Relaxed structures: Pm-3m Ca3SnO(110) on F-43m BeS(110)

1 cell of Ca3SnO(110) on 2 of BeS(110), with [001] along [001]; the film is strained by +1.2% and +1.2% in the plane and −0.4% along its normal. The learned potential PET-MAD placed the film on the substrate, for up to three pairs of terminations. DFT then relaxed up to 6 Å on each side of the interface, with the rest of the substrate held and the rest of the film rigid, and the same atoms of each slab alone.

The interface (22 Be, 21 Ca, 7 O, 22 S and 7 Sn atoms), relaxed in r2SCAN+rVV10:
79
Lattice="0 4.8647 0 -6.8798 0 0 0 0 56" pbc="T T F"
S -5.162 3.59 6.701
S -1.722 3.59 6.701
Be -3.442 4.526 7.192
Be -0.002 4.526 7.192
S -6.878 1.22 8.509
S -3.438 1.22 8.509
Be -5.158 2.434 8.451
Be -1.718 2.434 8.451
S -5.159 3.641 10.207
S -1.72 3.641 10.207
Be -6.879 4.861 10.238
Be -3.439 4.861 10.238
S -3.44 1.216 11.931
S 0 1.216 11.931
Be -5.16 2.432 11.931
Be -1.72 2.432 11.931
Be -3.44 0 13.651
Be 0 0 13.651
S -5.16 3.648 13.651
S -1.72 3.648 13.651
S -3.44 1.216 15.371
S 0 1.216 15.371
Be -5.16 2.432 15.371
Be -1.72 2.432 15.371
Be -3.44 0 17.09
Be 0 0 17.09
S -5.16 3.648 17.09
S -1.72 3.648 17.09
S -3.44 1.216 18.81
S 0 1.216 18.81
Be -5.16 2.432 18.81
Be -1.72 2.432 18.81
Be -3.434 0.004 20.53
Be -0.008 0 20.528
S -1.724 3.643 20.549
S -5.158 3.653 20.518
Be -5.165 2.432 22.233
S -3.435 1.224 22.278
S -0.01 1.241 22.256
Be -1.721 2.466 22.313
Be -6.832 4.737 23.78
Be -3.476 4.653 23.753
S -5.165 3.574 23.94
S -1.708 3.679 24.078
Ca -6.761 2.768 26.17
Ca -1.96 0.334 27.457
Sn -5.394 0.358 27.531
O -1.71 2.77 27.612
Ca -3.668 2.78 28.98
Ca -0.26 2.785 29.339
Ca -5.33 0.36 30.898
Sn -1.966 0.356 30.884
O -5.366 2.795 30.928
Ca -3.651 2.793 32.573
Ca -0.212 2.795 32.574
Sn -5.369 0.361 34.268
Ca -1.93 0.362 34.268
O -1.932 2.794 34.268
Ca -3.652 2.795 35.961
Ca -0.211 2.793 35.96
Ca -5.37 0.362 37.654
Sn -1.929 0.361 37.654
O -5.372 2.794 37.654
Ca -3.651 2.793 39.346
Ca -0.212 2.795 39.347
Sn -5.369 0.361 41.041
Ca -1.93 0.362 41.04
O -1.932 2.794 41.041
Ca -3.652 2.795 42.733
Ca -0.211 2.793 42.732
Ca -5.331 0.362 44.413
Sn -1.971 0.362 44.393
O -5.372 2.793 44.382
Ca -0.293 2.795 45.957
Ca -3.743 2.795 46.329
Sn -5.451 0.364 47.744
Ca -2.002 0.363 47.801
O -1.724 2.796 47.775
Ca -6.757 2.798 49.124

The strained slab of Pm-3m Ca3SnO(110) alone (21 Ca, 7 O and 7 Sn atoms), relaxed in r2SCAN+rVV10:
35
Lattice="0 4.8647 0 -6.8798 0 0 0 0 36" pbc="T T F"
Ca -6.736 2.83 6.533
Sn -5.414 0.398 7.896
Ca -1.968 0.398 7.88
O -1.685 2.829 7.892
Ca -3.701 2.829 9.33
Ca -0.269 2.83 9.693
Ca -5.32 0.397 11.246
Sn -1.96 0.397 11.229
O -5.356 2.829 11.259
Ca -3.631 2.828 12.92
Ca -0.192 2.83 12.921
Sn -5.348 0.396 14.615
Ca -1.91 0.397 14.614
O -1.912 2.829 14.614
Ca -3.632 2.83 16.307
Ca -0.191 2.828 16.306
Ca -5.349 0.397 18.001
Sn -1.909 0.396 18.001
O -5.351 2.829 18.001
Ca -3.631 2.828 19.692
Ca -0.192 2.83 19.694
Sn -5.348 0.396 21.387
Ca -1.91 0.397 21.387
O -1.912 2.829 21.387
Ca -3.632 2.83 23.08
Ca -0.191 2.828 23.079
Sn -1.951 0.397 24.739
O -5.352 2.828 24.729
Ca -5.311 0.398 24.76
Ca -0.273 2.83 26.304
Ca -3.723 2.83 26.675
Sn -5.431 0.399 28.091
Ca -1.981 0.398 28.148
O -1.704 2.831 28.122
Ca -6.737 2.833 29.47
